Relaxed point defects in BaSrTa2O7 (Immm)

Each is one defect in a periodic cell, named by the atoms that it adds and removes. Nearby atoms may have rearranged, and its site needn't be the most stable one. Unless it was free, the lattice is the bulk crystal's, which may come from another functional.

O in place of one Sr atom (Ba8O57Sr7Ta16, charge -2), loosely relaxed in r2SCAN:
88
Lattice="1.9964 -3.9189 -10.1484 7.9857 7.8378 0 7.9857 -7.8378 0" pbc="T T T"
O 9.929 -6.095 -10.134
Sr 15.957 -3.904 -10.138
O 14.035 -1.659 -10.146
O 10.007 -1.619 -10.139
O 10.007 1.685 -10.147
O 9.64 -9.486 -10.018
O 6.007 -3.923 -8.534
O 9.973 -3.901 -8.534
O 13.975 -3.896 -8.543
O 9.997 3.955 -8.514
O 7.982 -5.864 -8.267
O 7.99 -1.958 -8.315
O 11.982 -1.974 -8.285
O 8 2.004 -8.297
O 11.98 -5.761 -8.205
O 15.975 -1.998 -8.167
O 11.979 2.007 -8.246
Ta 10.009 -5.893 -8.086
Ta 13.938 -5.88 -8.115
Ta 5.985 -5.843 -8.056
O 3.967 -2.079 -8.064
Ta 9.958 -1.967 -8.075
Ta 13.972 -1.976 -8.056
Ta 5.931 -1.941 -8.126
Ta 9.962 1.996 -8.057
Ta 9.986 -9.795 -7.899
O 6.049 0.008 -7.879
O 9.991 0.021 -7.85
O 13.977 0.009 -7.895
O 9.975 -7.839 -7.748
O 9.977 -5.479 -6.25
O 14.032 -5.501 -6.283
O 6.059 -2.326 -6.287
O 5.987 -5.512 -6.222
O 9.98 -2.303 -6.236
O 13.945 -2.308 -6.22
O 9.959 2.349 -6.224
O 1.94 -2.324 -6.1
Ba 4.019 -3.901 -5.357
Ba 11.993 -3.925 -5.356
Ba 7.99 -3.897 -5.326
Ba 7.949 3.922 -5.264
Ba 6.068 -0.015 -4.895
Ba 9.988 -0.007 -4.804
Ba 13.959 0.013 -4.809
Ba 10.031 -7.728 -4.73
O 7.952 -6.227 -3.968
O 4.248 1.616 -3.962
O 4.043 -1.601 -3.95
O 7.989 -1.579 -3.879
O 11.991 -1.595 -3.898
O 15.961 -1.542 -3.904
O 8.001 1.604 -3.903
O 11.935 1.625 -3.938
O 10.072 -6.114 -2.4
O 7.892 -3.915 -2.361
O 3.988 -3.908 -2.254
O 12.028 -3.918 -2.305
O 8.037 3.945 -2.288
Ta 7.999 -5.877 -2.136
Ta 11.938 -1.974 -2.059
Ta 4.008 -1.92 -2.115
Ta 7.973 1.939 -2.065
Ta 11.984 1.939 -2.098
Ta 3.963 1.96 -2.137
Ta 7.973 5.915 -2.081
O 5.983 -5.928 -1.977
Ta 8.014 -1.985 -2.045
O 2.009 -1.87 -1.911
O 5.987 -1.948 -1.857
O 9.98 -1.864 -1.926
O 13.987 -1.934 -1.878
O 9.995 1.931 -1.838
O 6.029 1.984 -1.824
O 4.061 -0.003 -1.651
O 7.967 -7.801 -1.577
O 7.977 0.014 -1.596
O 11.987 0.012 -1.628
O 9.018 -5.499 -0.426
Sr 5.915 -3.823 -0.005
O 3.96 -2.22 -0.003
O 12.041 -2.142 -0.01
Sr 2.035 0.024 -0.024
Sr 5.985 0.012 -0.003
Sr 9.978 -0.039 -0.003
O 3.971 2.131 -0.029
Sr 5.944 3.918 -0.012
Sr 9.99 3.927 -0.011

O in place of one Sr atom (Ba8O57Sr7Ta16, charge -4), loosely relaxed in r2SCAN:
88
Lattice="1.9964 -3.9189 -10.1484 7.9857 7.8378 0 7.9857 -7.8378 0" pbc="T T T"
O 9.922 -9.397 -10.11
O 10.016 -6.159 -10.104
O 13.924 -6.153 -10.095
O 9.985 -1.668 -10.118
O 13.956 -1.684 -10.123
O 6.032 -1.566 -10.104
Sr 11.971 -0.05 -9.917
O 6.043 -3.904 -8.511
O 9.956 -3.915 -8.516
O 13.984 -3.917 -8.495
O 9.911 3.933 -8.532
O 7.966 -5.884 -8.313
O 7.986 1.949 -8.303
O 11.969 -5.833 -8.191
O 7.982 -1.955 -8.239
O 11.97 -2.037 -8.212
O 15.957 -1.957 -8.24
O 3.983 -1.896 -8.221
Ta 10.002 -9.827 -8.099
Ta 9.956 -5.887 -8.053
Ta 5.951 -5.813 -8.089
Ta 5.945 -1.986 -8.093
Ta 10.001 2.03 -8.093
O 11.97 1.967 -8.138
Ta 13.981 -5.889 -8.04
Ta 9.94 -1.972 -8.039
Ta 13.993 -1.971 -8.032
O 10.017 0.005 -7.867
O 13.926 0.004 -7.894
O 9.968 -7.829 -7.809
O 5.982 0.009 -7.78
O 6.024 -5.523 -6.235
O 9.926 -5.477 -6.22
O 13.999 -5.502 -6.201
O 1.993 -2.347 -6.249
O 5.975 -2.329 -6.237
O 9.953 -2.322 -6.199
O 13.978 -2.301 -6.192
O 9.94 2.337 -6.243
Ba 3.995 -3.913 -5.283
Ba 11.973 -3.932 -5.302
Ba 7.955 -3.916 -5.246
Ba 7.976 3.939 -5.245
Ba 9.972 -7.862 -4.842
Ba 9.973 0.017 -4.8
Ba 5.943 -0.026 -4.737
Ba 13.999 -0.004 -4.709
O 8.006 -6.233 -3.86
O 4.001 -1.657 -3.878
O 7.976 -1.573 -3.921
O 11.968 -1.595 -3.931
O 15.943 -1.64 -3.87
O 3.955 1.614 -3.872
O 7.986 1.591 -3.904
O 11.958 1.604 -3.913
O 4.234 -3.919 -2.282
O 7.912 -3.906 -2.25
O 1.987 -0.759 -2.3
O 7.728 3.919 -2.287
O 12.033 -3.91 -2.237
Ta 7.918 -1.927 -2.076
Ta 12.022 -1.932 -2.085
Ta 7.965 2.021 -2.076
Ta 11.974 2.026 -2.078
Ta 8.009 -5.953 -1.999
Ta 3.63 -1.865 -2.036
Ta 3.947 1.887 -2.009
O 9.973 4.835 -1.954
Ta 8.33 5.974 -2.029
O 9.974 -1.955 -1.854
O 9.973 2 -1.87
O 5.975 -5.933 -1.842
O 9.974 -5.756 -1.848
O 6.013 -1.867 -1.815
O 13.93 -1.867 -1.817
O 5.984 1.909 -1.836
O 7.815 -7.804 -1.556
O 4.145 0.034 -1.571
O 8.021 0.023 -1.591
O 11.926 0.02 -1.611
Sr 5.931 -3.858 -0.142
Sr 9.975 -3.911 -0.052
Sr 6.021 3.98 -0.147
O 3.911 -2.261 -0.012
Sr 6.004 -0.006 -0.025
Sr 9.978 -0.022 -0.005
Sr 13.927 -0.01 -0.024
O 8.045 5.565 -0.009

O in place of one Sr atom (Ba8O57Sr7Ta16, charge -1, atomic moments summing to 0.9 μB), loosely relaxed in r2SCAN:
88
Lattice="1.9964 -3.9189 -10.1484 7.9857 7.8378 0 7.9857 -7.8378 0" pbc="T T T"
O 9.927 -6.142 -10.14
Sr 7.982 -3.929 -10.145
O 10.006 -1.634 -10.143
Sr 11.974 0.019 -10.147
O 9.929 -9.364 -10.027
O 14 -3.906 -8.559
O 6.017 -3.927 -8.535
O 9.965 -3.912 -8.534
O 9.959 3.974 -8.525
O 7.981 -5.879 -8.266
O 7.987 -1.963 -8.293
O 11.991 -1.999 -8.286
O 16.015 -1.959 -8.282
O 8.001 1.983 -8.286
O 11.974 2.031 -8.263
O 11.977 -5.76 -8.209
Ta 5.985 -5.852 -8.057
Ta 10.008 -5.912 -8.084
Ta 13.932 -5.891 -8.111
O 3.944 -2.093 -8.117
Ta 9.955 -1.98 -8.081
Ta 13.964 -1.99 -8.086
Ta 5.914 -1.945 -8.124
Ta 9.959 1.987 -8.051
O 6.038 0 -7.872
O 10.015 0.022 -7.877
O 13.961 -0.001 -7.894
Ta 9.976 -9.822 -7.833
O 9.978 -7.857 -7.715
O 14.019 -5.507 -6.277
O 6.008 -2.32 -6.283
O 14 -2.336 -6.251
O 5.983 -5.522 -6.225
O 9.971 -5.489 -6.249
O 9.994 -2.292 -6.238
O 9.968 2.356 -6.222
O 1.95 -2.344 -6.043
Ba 7.978 -3.856 -5.404
Ba 11.996 -3.933 -5.366
Ba 4.037 -3.931 -5.302
Ba 7.936 3.893 -5.225
Ba 6.035 -0.007 -4.88
Ba 13.924 -0.041 -4.871
Ba 10.005 -0.006 -4.792
Ba 10.035 -7.754 -4.735
O 7.894 -6.237 -4.027
O 4.029 -1.596 -3.94
O 7.986 -1.559 -3.895
O 11.987 -1.618 -3.899
O 15.955 -1.52 -3.894
O 4.165 1.609 -3.939
O 7.991 1.592 -3.894
O 11.989 1.605 -3.917
O 7.89 -3.914 -2.447
O 10.017 -6.151 -2.283
O 3.995 -3.916 -2.261
O 12.018 -3.931 -2.293
O 8.021 3.952 -2.272
Ta 7.994 -5.866 -2.248
Ta 8.003 -1.978 -2.065
Ta 11.927 -1.988 -2.057
Ta 4.002 -1.929 -2.108
Ta 3.979 1.948 -2.101
Ta 7.975 1.935 -2.058
Ta 11.981 1.927 -2.08
Ta 7.965 5.918 -2.073
O 6.024 -5.896 -1.879
O 2.002 -1.874 -1.901
O 5.988 -1.947 -1.862
O 9.972 -1.869 -1.926
O 13.986 -1.923 -1.877
O 9.996 1.932 -1.861
O 6.012 1.967 -1.832
O 7.981 -7.748 -1.555
O 4.05 -0.013 -1.625
O 7.978 0.009 -1.594
O 11.987 0.008 -1.62
O 9.097 -5.069 -0.432
Sr 5.905 -3.849 -0.01
O 3.963 -2.237 -0.003
O 12.034 -2.168 -0.009
Sr 9.978 -0.051 0
Sr 2.028 -0.011 -0.004
Sr 13.957 -0.033 -0.004
O 3.969 2.143 -0.024
O 12.009 2.26 -0.004
Sr 5.946 3.917 -0.004
O 8.003 5.637 0

O in place of one Sr atom (Ba8O57Sr7Ta16, charge -3, atomic moments summing to 0.9 μB), loosely relaxed in r2SCAN:
88
Lattice="1.9964 -3.9189 -10.1484 7.9857 7.8378 0 7.9857 -7.8378 0" pbc="T T T"
O 9.931 -9.416 -10.119
O 10.006 -6.152 -10.115
O 13.931 -6.148 -10.112
Sr 11.971 -3.928 -10.139
O 9.987 -1.672 -10.119
O 13.955 -1.681 -10.123
O 6.018 -1.582 -10.118
Sr 11.97 -0.038 -9.981
O 6.029 -3.907 -8.523
O 9.971 -3.914 -8.506
O 13.967 -3.914 -8.5
O 9.922 3.93 -8.53
O 7.964 -5.864 -8.311
O 7.981 -1.966 -8.251
O 7.987 1.97 -8.312
O 11.969 -5.85 -8.209
O 11.969 -2.006 -8.22
O 15.956 -1.971 -8.247
O 3.981 -1.883 -8.214
O 11.968 1.942 -8.155
Ta 10.005 -9.829 -8.094
Ta 5.945 -5.81 -8.083
Ta 5.942 -1.991 -8.092
Ta 10.004 2.029 -8.083
Ta 9.957 -5.883 -8.045
Ta 13.98 -5.882 -8.044
Ta 9.946 -1.965 -8.033
Ta 13.987 -1.964 -8.029
O 9.988 0.007 -7.862
O 13.951 0.008 -7.885
O 9.946 -7.829 -7.824
O 6.002 0.009 -7.809
O 6.003 -5.51 -6.235
O 9.935 -5.494 -6.213
O 14.003 -5.498 -6.209
O 1.99 -2.332 -6.242
O 5.974 -2.329 -6.241
O 9.956 -2.318 -6.195
O 13.976 -2.303 -6.192
O 9.947 2.34 -6.238
Ba 3.989 -3.897 -5.272
Ba 7.952 -3.914 -5.26
Ba 11.976 -3.929 -5.298
Ba 7.981 3.951 -5.246
Ba 9.974 -7.853 -4.8
Ba 5.959 -0.006 -4.777
Ba 9.976 0.017 -4.793
Ba 13.985 0.018 -4.746
O 7.992 -6.228 -3.871
O 4.009 -1.609 -3.88
O 7.968 -1.575 -3.908
O 11.977 -1.591 -3.916
O 15.942 -1.595 -3.872
O 3.97 1.616 -3.88
O 7.99 1.603 -3.897
O 11.954 1.614 -3.904
O 4.244 -3.912 -2.262
O 7.717 3.926 -2.267
O 7.933 -3.909 -2.247
O 12.014 -3.911 -2.242
O 9.973 4.927 -2.18
Ta 7.933 -1.934 -2.068
Ta 12.011 -1.937 -2.076
O 1.989 -0.932 -2.054
Ta 7.959 2.01 -2.067
Ta 11.983 2.011 -2.068
Ta 8 -5.944 -2.011
Ta 3.802 -1.895 -2.03
Ta 3.96 1.894 -2.018
Ta 8.161 5.944 -2.025
O 9.974 -5.832 -1.877
O 9.973 -1.95 -1.866
O 9.973 2.053 -1.862
O 5.972 -5.921 -1.839
O 5.993 -1.888 -1.816
O 13.952 -1.885 -1.819
O 5.987 1.922 -1.83
O 7.788 -7.812 -1.597
O 4.176 0.026 -1.609
O 8.017 0.024 -1.597
O 11.927 0.023 -1.61
Sr 5.952 -3.881 -0.074
Sr 6.003 3.955 -0.082
Sr 9.972 -3.924 -0.044
O 3.911 -2.286 -0.017
Sr 6.012 0.011 0.001
Sr 13.925 0.011 -0.001
O 8.045 5.542 -0.014

O in place of one Ta atom (Ba8O57Sr8Ta15, charge +1, atomic moments summing to 1.6 μB), loosely relaxed in r2SCAN:
88
Lattice="1.9964 -3.9189 -10.1484 7.9857 7.8378 0 7.9857 -7.8378 0" pbc="T T T"
Sr 7.959 -7.748 -10.138
O 5.969 -6.155 -10.135
Sr 4.048 -3.993 -10.117
Sr 7.985 -3.954 -10.137
Sr 11.973 -3.964 -10.145
Sr 15.922 -3.982 -10.118
O 6.035 -1.659 -10.14
O 13.973 -1.653 -10.143
Sr 7.996 0.047 -10.115
Sr 11.966 0.042 -10.12
O 9.97 1.753 -10.127
O 9.96 -9.506 -9.88
O 4.291 -1.907 -8.767
O 9.988 3.765 -8.79
O 10.02 -9.771 -8.662
O 15.686 -1.916 -8.722
O 9.984 -3.88 -8.575
O 6.046 -3.92 -8.468
O 13.912 -3.926 -8.49
O 11.953 -1.967 -8.365
O 7.968 -5.851 -8.263
O 12 -5.863 -8.291
O 8.017 -1.995 -8.293
O 7.978 2.003 -8.205
O 11.98 1.985 -8.218
Ta 9.992 -2.016 -8.073
Ta 5.995 -5.858 -8.016
Ta 9.986 -5.914 -8.032
Ta 13.961 -5.855 -8.007
Ta 6.074 -1.955 -8.007
Ta 13.887 -1.971 -8.014
Ta 9.979 1.935 -7.994
O 9.972 -0.003 -7.915
O 9.988 -7.734 -7.783
O 6.082 0.009 -7.823
O 13.891 0.002 -7.798
O 6.006 -5.523 -6.186
O 13.932 -5.528 -6.179
O 9.998 -5.432 -6.224
O 5.894 -2.297 -6.197
O 10.012 -2.292 -6.237
O 14.027 -2.338 -6.204
O 9.983 2.313 -6.186
O 1.984 -2.477 -6.086
Ba 8.001 -3.893 -5.428
Ba 3.998 -3.957 -5.291
Ba 11.957 -3.928 -5.29
Ba 7.973 3.868 -5.282
Ba 10.01 -7.913 -5.093
Ba 13.97 -0.031 -4.868
Ba 5.987 0.002 -4.771
Ba 9.967 -0.034 -4.786
O 8.029 -6.22 -4.029
O 7.977 -1.67 -3.914
O 3.958 -1.595 -3.917
O 11.991 -1.593 -3.919
O 16.007 -1.559 -3.933
O 3.921 1.574 -3.927
O 7.997 1.595 -3.879
O 12.002 1.567 -3.918
Ta 8.005 -5.941 -2.255
O 4.025 -3.928 -2.268
O 11.947 -3.929 -2.28
O 7.983 3.945 -2.254
O 7.985 -3.97 -2.117
Ta 3.981 -1.945 -2.1
Ta 7.98 -1.949 -2.071
Ta 11.988 -1.949 -2.092
Ta 3.964 1.924 -2.126
Ta 11.998 1.931 -2.114
Ta 7.996 5.913 -2.124
Ta 7.984 1.959 -2.048
O 1.991 -1.958 -1.862
O 5.982 -1.922 -1.888
O 9.982 -1.92 -1.893
O 13.986 -1.934 -1.905
O 5.95 1.945 -1.885
O 6.043 -5.917 -1.85
O 9.938 -5.894 -1.787
O 10.014 1.952 -1.845
O 7.99 -7.799 -1.625
O 3.994 0.003 -1.613
O 7.982 0.003 -1.632
O 11.977 0.004 -1.618
Sr 10.009 -3.822 -0.006
O 7.981 -2.205 0
O 12.007 -2.233 -0.003
O 7.962 2.288 -0.03

O in place of one Ta atom (Ba8O57Sr8Ta15, charge +3, atomic moments summing to 1.6 μB), loosely relaxed in r2SCAN:
88
Lattice="1.9964 -3.9189 -10.1484 7.9857 7.8378 0 7.9857 -7.8378 0" pbc="T T T"
O 5.979 -6.119 -10.12
O 14 -6.121 -10.142
O 9.975 -6.037 -10.141
Sr 7.978 -3.984 -10.145
Sr 11.987 -3.988 -10.147
O 5.864 -1.66 -10.062
O 14.122 -1.655 -10.066
O 9.971 -1.586 -10.117
O 9.973 1.754 -10.099
O 9.977 -9.576 -9.837
O 4.629 -1.875 -9.242
O 15.353 -1.875 -9.242
O 9.979 4.133 -8.769
O 9.99 -10.164 -8.633
O 9.985 -3.849 -8.572
O 6.014 -3.881 -8.411
O 13.96 -3.885 -8.435
O 12.012 -5.797 -8.266
O 8.008 -1.95 -8.264
O 11.968 -1.947 -8.295
O 7.963 -5.805 -8.242
O 8.003 2.047 -8.237
O 11.955 2.052 -8.231
Ta 9.99 -2.04 -8.063
Ta 6.008 -5.856 -8.005
Ta 9.989 -5.915 -8.011
Ta 13.961 -5.851 -8.003
Ta 9.978 1.855 -8.015
O 10.011 -7.723 -7.864
Ta 6.151 -1.96 -7.907
Ta 13.821 -1.977 -7.914
O 6.021 -0.002 -7.811
O 9.987 0.008 -7.8
O 13.949 -0.012 -7.794
O 5.989 -5.54 -6.179
O 13.962 -5.545 -6.178
O 9.992 -5.447 -6.204
O 1.942 -2.475 -6.165
O 9.992 -2.322 -6.231
O 9.967 2.328 -6.227
O 5.915 -2.286 -6.127
O 14.03 -2.321 -6.133
Ba 3.966 -3.957 -5.321
Ba 8 -3.94 -5.347
Ba 11.958 -3.949 -5.28
Ba 7.982 3.844 -5.248
Ba 9.993 -7.936 -5.125
Ba 9.954 -0.041 -4.814
Ba 13.988 -0.01 -4.785
Ba 5.996 0.011 -4.719
O 8.046 -6.225 -3.974
O 3.928 1.564 -3.957
O 11.951 1.576 -3.956
O 7.989 -1.662 -3.915
O 3.944 -1.609 -3.926
O 11.971 -1.602 -3.927
O 16.023 -1.586 -3.929
O 8.015 1.598 -3.826
Ta 8.005 -5.955 -2.194
O 4.036 -3.942 -2.234
O 11.958 -3.945 -2.247
Ta 3.943 1.901 -2.178
Ta 12.008 1.909 -2.174
O 7.977 3.929 -2.233
Ta 3.988 -1.965 -2.121
Ta 11.973 -1.97 -2.114
Ta 7.984 -1.932 -2.082
Ta 8 5.89 -2.13
O 7.976 -3.966 -2.033
Ta 7.987 1.955 -2.005
O 6.019 -5.951 -1.889
O 1.999 -1.989 -1.863
O 5.985 -1.903 -1.911
O 9.981 -1.925 -1.894
O 13.981 -1.948 -1.927
O 9.959 -5.908 -1.808
O 5.925 1.948 -1.774
O 10.045 1.971 -1.731
O 7.996 -7.827 -1.616
O 3.99 0.003 -1.625
O 7.989 0.013 -1.608
O 11.974 0.006 -1.631
Sr 13.925 -0.184 -0.062
Sr 6.061 -3.728 -0.036
Sr 9.903 -3.731 -0.018
Sr 2.054 -0.183 -0.046
Sr 5.992 3.978 -0.033
Sr 9.979 3.979 -0.006

O in place of one Ta atom (Ba8O57Sr8Ta15, charge -1, atomic moments summing to 1.7 μB), loosely relaxed in r2SCAN:
88
Lattice="1.9964 -3.9189 -10.1484 7.9857 7.8378 0 7.9857 -7.8378 0" pbc="T T T"
Sr 11.845 -7.851 -10.133
O 14.019 -6.222 -10.127
Sr 16.05 -3.796 -10.085
O 5.998 -1.643 -10.132
Sr 12.014 0.008 -10.143
O 9.93 1.849 -10.055
Sr 8.102 -7.978 -9.796
O 4.302 -1.863 -8.674
O 10.004 -3.886 -8.606
O 6.015 -3.917 -8.51
O 13.867 -3.93 -8.535
O 10.083 4.069 -8.427
O 11.991 -5.906 -8.345
O 8.025 -2.014 -8.339
O 11.936 -1.923 -8.347
O 11.96 2.005 -8.273
O 7.975 -5.785 -8.204
O 15.796 -2.092 -8.231
O 8.004 2.161 -8.175
Ta 13.962 -5.851 -8.063
Ta 10.022 -2.043 -8.091
Ta 10 -5.915 -8.03
Ta 6.001 -5.845 -8.049
Ta 6.103 -1.954 -8.006
Ta 13.982 -1.987 -7.991
Ta 9.984 1.889 -8.006
O 13.95 0.015 -7.883
O 9.923 -7.727 -7.8
O 2.152 -2.518 -7.76
O 6.183 0.02 -7.779
O 9.908 0.019 -7.834
O 2.099 -2.58 -6.451
O 5.955 -5.534 -6.206
O 13.885 -5.518 -6.222
O 10.051 -5.416 -6.23
O 5.909 -2.332 -6.194
O 9.991 -2.318 -6.244
O 13.883 -2.311 -6.154
O 10.016 2.349 -6.191
Ba 7.9 3.855 -5.413
Ba 7.996 -3.945 -5.335
Ba 4.05 -4.03 -5.186
Ba 11.965 -3.882 -5.238
Ba 9.958 -7.823 -5.033
Ba 5.971 -0.013 -4.795
Ba 9.952 -0.003 -4.801
Ba 13.982 0.016 -4.744
O 8.05 -6.279 -4.032
O 16.081 -1.679 -3.963
O 3.976 1.561 -3.951
O 3.854 -1.612 -3.92
O 11.94 -1.564 -3.87
O 7.994 -1.548 -3.938
O 11.908 1.529 -3.892
O 7.93 1.655 -3.909
O 8.008 -3.888 -2.468
O 3.951 -3.926 -2.331
O 12.01 -3.922 -2.301
O 7.939 3.942 -2.184
O 5.97 -5.936 -2.055
Ta 7.98 -5.857 -2.143
Ta 3.983 -1.961 -2.078
Ta 7.964 -1.956 -2.11
Ta 3.967 1.932 -2.142
Ta 7.983 1.952 -2.057
Ta 8.004 5.922 -2.121
O 5.966 -1.892 -2
Ta 11.982 -1.938 -2.045
Ta 11.992 1.942 -2.049
O 10.008 -5.872 -1.921
O 13.991 -1.906 -1.915
O 9.954 1.925 -1.882
O 1.98 -1.968 -1.777
O 9.974 -1.929 -1.843
O 5.951 1.92 -1.829
O 8 -7.837 -1.705
O 3.964 0.001 -1.61
O 7.97 0.016 -1.619
O 11.993 -0.009 -1.543
O 7.924 -5.571 -0.257
O 4.053 -2.252 -0.001
O 7.898 -2.244 -0.046
Sr 5.981 -0.077 -0.009
Sr 9.974 -0.002 -0.017
Sr 1.973 0.066 -0.005
O 7.979 2.321 -0.01
O 11.979 2.269 -0.041
Sr 6.018 3.949 -0.032

O in place of one Ta atom (Ba8O57Sr8Ta15, charge -3, atomic moments summing to 1.8 μB), loosely relaxed in r2SCAN:
88
Lattice="1.9964 -3.9189 -10.1484 7.9857 7.8378 0 7.9857 -7.8378 0" pbc="T T T"
Sr 16.041 -3.773 -10.078
Sr 3.916 -3.739 -10.091
Sr 7.983 -0.01 -10.124
Sr 11.989 0.001 -10.132
Sr 11.859 -7.923 -9.889
Sr 8.121 -7.957 -9.82
O 9.992 3.78 -8.671
O 6.012 -3.936 -8.58
O 9.991 -3.874 -8.626
O 13.913 -3.939 -8.562
O 8.018 -1.998 -8.363
O 11.946 -1.965 -8.368
O 11.984 -5.838 -8.301
O 15.794 -2.052 -8.267
O 4.166 -1.991 -8.298
O 7.966 2 -8.271
O 12.001 1.955 -8.333
O 7.981 -5.778 -8.221
Ta 5.991 -5.856 -8.088
Ta 13.976 -5.86 -8.078
Ta 9.983 -1.969 -8.086
Ta 9.991 2.033 -8.098
Ta 9.992 -5.846 -8.015
Ta 5.98 -1.99 -8.028
Ta 13.975 -1.989 -8.016
O 9.963 -0.011 -7.883
O 13.97 0.005 -7.858
O 9.952 -7.668 -7.821
O 6.043 0.003 -7.848
O 9.998 -10.029 -7.335
O 9.999 -2.327 -6.253
O 5.955 -5.517 -6.246
O 13.937 -5.52 -6.235
O 10.032 -5.388 -6.2
O 6.024 -2.36 -6.19
O 13.908 -2.337 -6.176
O 10.009 2.4 -6.246
O 2.014 -2.338 -6.079
Ba 8.009 -3.914 -5.326
Ba 7.913 3.854 -5.31
Ba 4.063 -3.989 -5.246
Ba 11.966 -3.895 -5.242
Ba 9.983 0.02 -4.888
Ba 9.985 -7.69 -4.843
Ba 5.987 -0.029 -4.802
Ba 13.981 -0.004 -4.79
O 7.973 -6.27 -4.023
O 3.915 -1.594 -3.916
O 8.026 -1.552 -3.929
O 11.943 -1.562 -3.88
O 16.047 -1.623 -3.942
O 11.951 1.549 -3.914
O 4.046 1.574 -3.923
O 7.979 1.567 -3.948
O 7.965 -3.9 -2.488
O 3.959 -3.924 -2.361
O 7.974 3.905 -2.389
O 12.031 -3.919 -2.348
Ta 7.974 -5.852 -2.133
Ta 7.987 -1.965 -2.097
Ta 3.988 -1.948 -2.068
Ta 7.983 1.946 -2.096
Ta 3.985 1.957 -2.073
Ta 11.982 1.954 -2.067
Ta 7.999 5.896 -2.082
O 5.973 -5.93 -1.984
O 9.996 -5.914 -2.015
O 5.983 -1.894 -1.977
Ta 11.973 -1.943 -2.046
O 9.979 -1.957 -1.859
O 13.978 -1.933 -1.903
O 5.997 1.899 -1.904
O 9.976 1.916 -1.909
O 2 -1.961 -1.811
O 7.986 -7.852 -1.669
O 3.971 -0.01 -1.59
O 7.994 -0.003 -1.624
O 11.987 -0.009 -1.565
O 8 -5.549 -0.253
O 3.996 2.273 -0.063
O 7.989 2.297 -0.076
O 11.975 2.274 -0.055
O 7.964 5.482 -0.057
O 4.09 -2.316 -0.013
O 7.942 -2.259 -0.047
O 11.962 -2.311 0
Sr 6.002 -0.027 -0.014
Sr 9.966 0 -0.01

O in place of one Ta atom (Ba8O57Sr8Ta15, charge -5), loosely relaxed in r2SCAN:
88
Lattice="1.9964 -3.9189 -10.1484 7.9857 7.8378 0 7.9857 -7.8378 0" pbc="T T T"
Sr 3.892 -3.718 -10.076
Sr 16.082 -3.674 -10.082
Sr 11.806 -7.967 -9.837
Sr 8.138 -7.938 -9.801
O 9.992 -3.891 -8.656
O 6.032 -3.921 -8.617
O 13.927 -3.926 -8.623
O 9.982 3.797 -8.645
O 11.945 -1.967 -8.47
O 8.031 -1.998 -8.405
O 7.953 1.983 -8.36
O 12.005 1.973 -8.351
O 7.997 -5.783 -8.285
O 11.976 -5.806 -8.296
O 4.163 -2.017 -8.285
O 15.802 -2.026 -8.236
Ta 5.992 -5.837 -8.141
Ta 13.972 -5.841 -8.133
Ta 5.986 -1.971 -8.074
Ta 9.991 -1.969 -8.134
Ta 13.978 -1.974 -8.073
Ta 9.982 2.041 -8.146
Ta 9.996 -5.857 -8.01
O 9.974 -7.69 -7.894
O 6.035 0.018 -7.882
O 9.969 -0.032 -7.945
O 13.947 0.02 -7.904
O 6.018 -5.504 -6.303
O 13.915 -5.515 -6.295
O 10.022 -2.336 -6.292
O 9.976 2.239 -6.289
O 10.02 -5.416 -6.203
O 6.123 -2.307 -6.239
O 13.795 -2.301 -6.244
O 1.99 -2.461 -5.934
Ba 4.001 -3.872 -5.467
Ba 7.955 3.977 -5.481
Ba 8.002 -3.925 -5.335
Ba 11.979 -3.925 -5.244
Ba 9.978 -7.98 -4.949
Ba 6.038 0.042 -4.895
Ba 9.988 -0.003 -4.885
Ba 13.916 0.076 -4.885
O 1.987 -2.807 -4.468
O 8.008 -6.305 -4.058
O 8.001 -1.544 -3.962
O 8.011 1.599 -3.987
O 11.904 1.585 -3.965
O 11.987 -1.57 -3.904
O 4.199 -1.463 -3.893
O 15.704 -1.514 -3.906
O 4.016 1.554 -3.943
O 7.981 -3.905 -2.553
O 3.996 -3.902 -2.365
O 12.055 -3.917 -2.387
O 7.929 3.927 -2.382
Ta 7.994 -5.864 -2.194
O 5.979 -5.959 -2.101
Ta 7.982 -1.967 -2.123
Ta 4.003 -1.93 -2.118
Ta 11.983 -1.935 -2.064
Ta 3.984 1.946 -2.112
Ta 7.992 1.974 -2.149
Ta 11.996 1.98 -2.132
Ta 7.978 5.915 -2.118
O 9.995 -5.876 -1.992
O 9.982 -1.928 -1.954
O 5.996 1.893 -1.951
O 2.002 -1.915 -1.898
O 6.012 -1.915 -1.894
O 9.981 1.953 -1.913
O 13.955 -1.923 -1.776
O 8.015 -7.833 -1.651
O 8.002 0.007 -1.678
O 3.964 0.009 -1.572
O 11.978 0.008 -1.606
O 7.933 -5.53 -0.296
O 8.007 -2.256 -0.083
Sr 6.018 -0.011 -0.052
Sr 9.958 -0.021 -0.057
O 4.009 2.3 -0.074
O 7.971 2.287 -0.114
O 12.025 2.289 -0.094
O 7.998 5.466 -0.076
O 4.074 -2.303 -0.036
O 11.863 -2.332 -0.029
Sr 5.992 3.925 -0.022
Sr 10.001 3.926 -0.038
